Relaxed structures from a DFT study of CHF3 adsorbed on hydroxylated α-Al2O3(0001), with 15.3 bridging OH per nm²

They can include metastable forms and reference structures, such as a clean host or a free molecule. Learned potentials proposed many of the starting structures, and made any amorphous part.

A slab (Al49CF3H22O84), relaxed in r2SCAN+rVV10 with the first 35 atoms held:
159
Lattice="12.5758 0 0 -6.2879 10.891 0 0 0 24" pbc="T T F"
Al 0.001 0 5
Al 8.085 1.556 5
Al 3.594 3.112 5
Al -0.897 4.668 5
Al 7.187 6.224 5
Al 2.696 7.78 5
Al -1.796 9.335 5
O 11.002 0.59 5.137
O 1.299 1.069 5.137
O 3.871 1.453 5.137
O 6.511 2.146 5.137
O 9.383 2.625 5.137
O -0.621 3.009 5.137
O 2.019 3.702 5.137
O 4.892 4.181 5.137
O 7.464 4.565 5.137
O -2.472 5.258 5.137
O 0.401 5.737 5.137
O 2.972 6.121 5.137
O 5.612 6.814 5.137
O -4.091 7.293 5.137
O -1.519 7.677 5.137
O 1.121 8.369 5.137
O 3.994 8.848 5.137
O 6.565 9.233 5.137
O -3.37 9.925 5.137
O -0.498 10.404 5.137
O 2.074 10.789 5.137
Al 5.391 1.038 6.002
Al 0.899 2.594 6.002
Al 8.984 4.149 6.002
Al 4.492 5.705 6.002
Al 0.001 7.261 6.002
Al -4.49 8.817 6.002
Al 3.594 10.373 6.002
Al 2.696 0.52 6.281
Al 10.78 2.075 6.28
Al 6.289 3.631 6.281
Al 1.798 5.187 6.281
Al -2.694 6.742 6.281
Al 5.391 8.298 6.281
Al 0.899 9.854 6.28
O 4.274 0.065 7.283
O 6.788 0.559 7.278
O 9.597 0.933 7.278
O -0.216 1.622 7.279
O 2.298 2.115 7.278
O 5.106 2.488 7.28
O 7.868 3.177 7.281
O 10.382 3.671 7.277
O 0.615 4.045 7.279
O 3.377 4.733 7.281
O 5.891 5.227 7.278
O 8.699 5.601 7.279
O -1.114 6.289 7.28
O 1.399 6.782 7.278
O 4.208 7.156 7.279
O 6.971 7.845 7.281
O -3.092 8.34 7.28
O -0.283 8.712 7.278
O 2.479 9.4 7.28
O 4.993 9.894 7.277
O -4.773 10.268 7.28
Al 0.002 0 8.148
Al -1.794 9.333 8.149
Al 8.086 1.554 8.151
Al 3.594 3.111 8.152
Al -0.897 4.666 8.151
Al 7.187 6.222 8.152
Al 2.697 7.778 8.151
Al 5.387 1.039 8.613
Al 0.896 2.595 8.612
Al 8.979 4.149 8.611
Al 4.49 5.706 8.613
Al 0 7.26 8.61
Al -4.494 8.818 8.613
Al 3.591 10.373 8.611
O 8.36 0.121 9.462
O 11.185 0.478 9.463
O 1.113 0.965 9.465
O 3.868 1.675 9.468
O 6.694 2.034 9.468
O 9.196 2.52 9.465
O -0.624 3.233 9.462
O 2.204 3.59 9.467
O 4.706 4.075 9.466
O 7.463 4.789 9.464
O -2.289 5.146 9.466
O 0.214 5.631 9.466
O 2.971 6.344 9.463
O 5.797 6.702 9.468
O 8.299 7.189 9.466
O -1.521 7.9 9.46
O 1.307 8.257 9.465
O 3.808 8.743 9.466
O 6.565 9.457 9.465
O -3.191 9.812 9.482
O -0.684 10.298 9.466
Al 2.692 0.519 10.395
Al 10.779 2.073 10.387
Al 6.291 3.63 10.389
Al 1.798 5.185 10.388
Al -2.695 6.74 10.382
Al 5.391 8.296 10.391
Al 0.905 9.853 10.384
Al 12.55 0.018 10.714
Al 8.063 1.577 10.723
Al 3.574 3.134 10.722
Al -0.921 4.687 10.722
Al 7.165 6.245 10.724
Al 2.674 7.798 10.723
Al -1.809 9.349 10.716
O 6.936 0.443 11.606
H 4.836 0.602 11.644
O 9.604 1.098 11.565
O -0.424 1.54 11.623
O 2.447 2.003 11.611
H 0.323 2.162 11.644
O 5.113 2.655 11.57
O 7.662 3.098 11.627
O -2.048 3.556 11.606
O 0.62 4.21 11.566
O 3.17 4.654 11.627
O 6.039 5.111 11.608
O 8.706 5.776 11.571
O -1.32 6.211 11.624
O 1.547 6.667 11.609
H -0.561 6.819 11.64
O 4.214 7.322 11.568
O 6.76 7.764 11.629
O -2.928 8.224 11.621
O -0.269 8.875 11.562
O 2.272 9.32 11.627
O 5.139 9.78 11.607
O -4.779 10.454 11.594
O -2.205 10.877 11.63
H 8.415 3.711 11.654
H 3.921 5.27 11.651
H 7.509 8.382 11.674
H 3.027 9.933 11.652
H 7.321 0.163 12.44
H -1.67 3.279 12.443
H 6.425 4.836 12.443
H 1.935 6.385 12.44
H -2.52 7.873 12.417
H 5.527 9.507 12.442
H 9.777 1.341 12.474
H 2.821 1.746 12.456
H 5.281 2.916 12.475
H 0.789 4.457 12.475
H 8.858 6.04 12.478
H 4.388 7.569 12.475
H -0.065 9.086 12.472
H -4.736 10.821 12.479
H -2.755 9.988 13.44
C -3.174 9.793 14.43
F -3.441 8.489 14.614
F -4.333 10.475 14.585
F -2.342 10.184 15.407

A slab (Al49CF3H22O84), relaxed in r2SCAN+rVV10 with the first 35 atoms held:
159
Lattice="12.5758 0 0 -6.2879 10.891 0 0 0 24" pbc="T T F"
Al 0.001 0 5
Al 8.085 1.556 5
Al 3.594 3.112 5
Al -0.897 4.668 5
Al 7.187 6.224 5
Al 2.696 7.78 5
Al -1.796 9.335 5
O 11.002 0.59 5.137
O 1.299 1.069 5.137
O 3.871 1.453 5.137
O 6.511 2.146 5.137
O 9.383 2.625 5.137
O -0.621 3.009 5.137
O 2.019 3.702 5.137
O 4.892 4.181 5.137
O 7.464 4.565 5.137
O -2.472 5.258 5.137
O 0.401 5.737 5.137
O 2.972 6.121 5.137
O 5.612 6.814 5.137
O -4.091 7.293 5.137
O -1.519 7.677 5.137
O 1.121 8.369 5.137
O 3.994 8.848 5.137
O 6.565 9.233 5.137
O -3.37 9.925 5.137
O -0.498 10.404 5.137
O 2.074 10.789 5.137
Al 5.391 1.038 6.002
Al 0.899 2.594 6.002
Al 8.984 4.149 6.002
Al 4.492 5.705 6.002
Al 0.001 7.261 6.002
Al -4.49 8.817 6.002
Al 3.594 10.373 6.002
Al 2.696 0.519 6.281
Al 10.78 2.075 6.281
Al 6.289 3.631 6.281
Al 1.797 5.187 6.281
Al -2.694 6.743 6.281
Al 5.39 8.299 6.281
Al 0.899 9.854 6.281
O 4.275 0.066 7.28
O 6.789 0.559 7.278
O 9.598 0.933 7.279
O -0.216 1.622 7.281
O 2.297 2.116 7.279
O 5.107 2.489 7.278
O 7.869 3.177 7.28
O 10.382 3.671 7.277
O 0.616 4.045 7.28
O 3.376 4.733 7.283
O 5.89 5.226 7.278
O 8.699 5.6 7.278
O -1.114 6.289 7.279
O 1.399 6.783 7.278
O 4.207 7.155 7.28
O 6.97 7.845 7.281
O -3.093 8.338 7.278
O -0.283 8.712 7.279
O 2.479 9.4 7.28
O 4.992 9.894 7.278
O -4.775 10.268 7.279
Al 3.595 3.11 8.149
Al -0.897 4.667 8.148
Al 0.001 -0.001 8.152
Al 8.087 1.554 8.151
Al 7.187 6.222 8.151
Al 2.695 7.778 8.151
Al -1.795 9.334 8.151
Al 5.389 1.037 8.611
Al 0.895 2.595 8.613
Al 8.98 4.149 8.611
Al 4.488 5.707 8.613
Al -0.003 7.263 8.611
Al -4.495 8.817 8.612
Al 3.591 10.374 8.613
O 8.36 0.12 9.464
O 11.186 0.478 9.468
O 1.113 0.965 9.466
O 3.868 1.677 9.46
O 6.696 2.034 9.466
O 9.197 2.52 9.466
O -0.622 3.233 9.464
O 2.199 3.589 9.48
O 4.705 4.075 9.467
O 7.461 4.789 9.462
O -2.289 5.146 9.464
O 0.214 5.633 9.465
O 2.969 6.342 9.468
O 5.795 6.701 9.468
O 8.298 7.187 9.465
O -1.522 7.9 9.463
O 1.305 8.257 9.467
O 3.808 8.743 9.466
O 6.564 9.457 9.464
O -3.188 9.813 9.466
O -0.684 10.299 9.466
Al 2.694 0.517 10.383
Al 10.78 2.073 10.391
Al 6.294 3.63 10.385
Al 1.793 5.187 10.394
Al -2.695 6.741 10.387
Al 5.393 8.298 10.389
Al 0.899 9.852 10.388
Al 12.554 0.021 10.724
Al 8.064 1.575 10.723
Al 3.579 3.125 10.716
Al -0.925 4.686 10.714
Al 7.164 6.245 10.723
Al 2.675 7.802 10.722
Al -1.82 9.354 10.722
O 6.936 0.444 11.609
H 4.828 0.596 11.642
O 9.604 1.099 11.568
O -0.425 1.541 11.628
O 2.46 2 11.62
O 5.12 2.652 11.562
O 7.661 3.097 11.627
O -2.047 3.556 11.607
O 0.611 4.228 11.589
O 3.183 4.653 11.63
O 6.037 5.111 11.607
H 3.937 5.269 11.644
O 8.705 5.766 11.566
O -1.323 6.208 11.623
O 1.548 6.671 11.61
H -0.575 6.829 11.644
O 4.214 7.322 11.57
O 6.763 7.765 11.627
O -2.947 8.223 11.606
O -0.278 8.878 11.567
O 2.271 9.321 11.628
O 5.141 9.779 11.608
O -4.768 10.442 11.571
O -2.218 10.878 11.623
H 0.324 2.158 11.669
H 8.415 3.711 11.652
H 7.517 8.379 11.653
H 3.023 9.938 11.652
H 7.325 0.162 12.44
H 2.862 1.654 12.421
H -1.659 3.282 12.442
H 6.422 4.83 12.44
H -2.567 7.946 12.443
H 5.527 9.503 12.443
H 9.776 1.348 12.475
H 5.324 2.861 12.473
H 0.656 4.575 12.482
H 8.878 6.01 12.474
H 1.924 6.415 12.455
H 4.383 7.583 12.475
H -0.112 9.129 12.475
H -4.611 10.702 12.479
H 2.647 3.789 13.441
C 2.275 3.524 14.435
F 2.276 2.193 14.63
F 1.006 3.96 14.593
F 3.017 4.08 15.404

A slab (Al49CF3H22O84), relaxed in r2SCAN+rVV10 with the first 35 atoms held:
159
Lattice="12.5758 0 0 -6.2879 10.891 0 0 0 24" pbc="T T F"
Al 0.001 0 5
Al 8.085 1.556 5
Al 3.594 3.112 5
Al -0.897 4.668 5
Al 7.187 6.224 5
Al 2.696 7.78 5
Al -1.796 9.335 5
O 11.002 0.59 5.137
O 1.299 1.069 5.137
O 3.871 1.453 5.137
O 6.511 2.146 5.137
O 9.383 2.625 5.137
O -0.621 3.009 5.137
O 2.019 3.702 5.137
O 4.892 4.181 5.137
O 7.464 4.565 5.137
O -2.472 5.258 5.137
O 0.401 5.737 5.137
O 2.972 6.121 5.137
O 5.612 6.814 5.137
O -4.091 7.293 5.137
O -1.519 7.677 5.137
O 1.121 8.369 5.137
O 3.994 8.848 5.137
O 6.565 9.233 5.137
O -3.37 9.925 5.137
O -0.498 10.404 5.137
O 2.074 10.789 5.137
Al 5.391 1.038 6.002
Al 0.899 2.594 6.002
Al 8.984 4.149 6.002
Al 4.492 5.705 6.002
Al 0.001 7.261 6.002
Al -4.49 8.817 6.002
Al 3.594 10.373 6.002
Al 2.696 0.519 6.281
Al 10.78 2.076 6.281
Al 6.288 3.631 6.28
Al 1.797 5.187 6.281
Al -2.694 6.742 6.281
Al 5.391 8.298 6.281
Al 0.898 9.854 6.281
O 4.276 0.065 7.28
O 6.79 0.559 7.278
O 9.598 0.933 7.281
O -0.219 1.62 7.283
O 2.296 2.115 7.277
O 5.106 2.489 7.278
O 7.869 3.178 7.279
O 10.382 3.671 7.277
O 0.614 4.044 7.279
O 3.377 4.733 7.28
O 5.89 5.227 7.277
O 8.7 5.601 7.278
O -1.114 6.289 7.28
O 1.399 6.783 7.278
O 4.208 7.157 7.279
O 6.97 7.845 7.281
O -3.092 8.338 7.278
O -0.283 8.712 7.279
O 2.479 9.401 7.282
O 4.992 9.896 7.28
O -4.774 10.267 7.278
Al 8.086 1.556 8.148
Al -6.285 10.89 8.149
Al 3.593 3.11 8.151
Al -0.897 4.667 8.152
Al 7.188 6.221 8.15
Al 2.695 7.778 8.152
Al -1.794 9.334 8.152
Al 5.386 1.038 8.611
Al 0.895 2.595 8.613
Al 8.981 4.151 8.612
Al 4.488 5.704 8.611
Al -0.002 7.262 8.613
Al -4.491 8.816 8.61
Al 3.589 10.374 8.612
O 8.363 0.121 9.47
O 11.176 0.473 9.486
O 1.112 0.961 9.461
O 3.867 1.677 9.463
O 6.694 2.034 9.463
O 9.198 2.522 9.465
O -0.624 3.233 9.463
O 2.203 3.591 9.466
O 4.705 4.076 9.465
O 7.46 4.788 9.462
O -2.288 5.146 9.467
O 0.215 5.632 9.466
O 2.971 6.346 9.464
O 5.796 6.701 9.466
O 8.298 7.186 9.465
O -1.521 7.901 9.463
O 1.306 8.259 9.469
O 3.808 8.747 9.468
O 6.563 9.456 9.462
O -3.187 9.813 9.467
O -0.684 10.299 9.465
Al 2.699 0.518 10.391
Al 10.78 2.078 10.394
Al 6.287 3.629 10.387
Al 1.799 5.186 10.39
Al -2.693 6.741 10.388
Al 5.39 8.294 10.374
Al 0.897 9.852 10.392
Al 12.562 0.018 10.716
Al 8.058 1.574 10.711
Al 3.571 3.132 10.723
Al -0.918 4.69 10.724
Al 7.165 6.24 10.722
Al 2.674 7.8 10.724
Al -1.82 9.356 10.724
O 6.933 0.445 11.605
H 4.822 0.601 11.65
O 9.586 1.135 11.621
O -0.416 1.542 11.613
O 2.441 2.002 11.604
H 0.337 2.158 11.644
O 5.112 2.655 11.564
O 7.661 3.098 11.622
O -2.039 3.559 11.616
H 8.405 3.724 11.639
O 0.623 4.212 11.566
O 3.171 4.654 11.627
O 6.037 5.112 11.606
O 8.706 5.763 11.564
O -1.323 6.211 11.627
O 1.549 6.669 11.608
O 4.219 7.33 11.567
O 6.771 7.768 11.623
O -2.95 8.223 11.604
H 7.539 8.366 11.636
O -0.279 8.878 11.568
O 2.269 9.32 11.632
O 5.175 9.77 11.646
O -4.766 10.44 11.571
O -2.219 10.878 11.626
H 3.925 5.267 11.652
H -0.572 6.828 11.652
H 3.015 9.939 11.677
H 7.32 0.174 12.441
H 9.615 1.622 12.448
H 2.806 1.729 12.449
H 6.415 4.833 12.443
H 1.928 6.388 12.444
H -2.574 7.947 12.444
H 5.675 9.382 12.372
H 5.283 2.896 12.474
H -1.655 3.295 12.457
H 0.793 4.444 12.478
H 8.882 5.997 12.475
H 4.373 7.595 12.473
H -0.111 9.128 12.476
H -4.616 10.703 12.479
H 11.106 0.278 13.34
C 11.365 0.713 14.304
F 10.936 1.995 14.375
F 0.117 0.714 14.497
F 10.804 0.048 15.325
